Relaxed crystal structures

In3PTe3 (Pmn21), relaxed in r2SCAN+rVV10:
{"group": "Pmn2_1", "cell": {"a": 4.305, "b": 17.345, "c": 6.123}, "sites": [["In", "2a", 0, 0.0549, 0], ["In", "2a", 0, 0.57, 0.0327], ["In", "2a", 0, 0.8169, 0.0387], ["P", "2a", 0, 0.9414, 0.2652], ["Te", "2a", 0, 0.1941, 0.2392], ["Te", "2a", 0, 0.4234, 0.2325], ["Te", "2a", 0, 0.6925, 0.3129]]}

In3PTe2Se (Pmn21), relaxed in r2SCAN+rVV10:
{"group": "Pmn2_1", "cell": {"a": 4.223, "b": 17.069, "c": 6.047}, "sites": [["In", "2a", 0, 0.0567, 0], ["In", "2a", 0, 0.564, 0.0091], ["In", "2a", 0, 0.8121, 0.0373], ["P", "2a", 0, 0.9396, 0.2594], ["Te", "2a", 0, 0.2, 0.2301], ["Se", "2a", 0, 0.4322, 0.2399], ["Te", "2a", 0, 0.6835, 0.3066]]}

In3PTe3 (R3m), relaxed in r2SCAN+rVV10:
{"group": "R3m", "cell": {"a": 8.618, "c": 10.718}, "sites": [["In", "9b", 0.1519, 0.8481, 0.3283], ["P", "3a", 0, 0, 0.2244], ["Te", "9b", 0.8508, 0.1492, 0.9219]]}
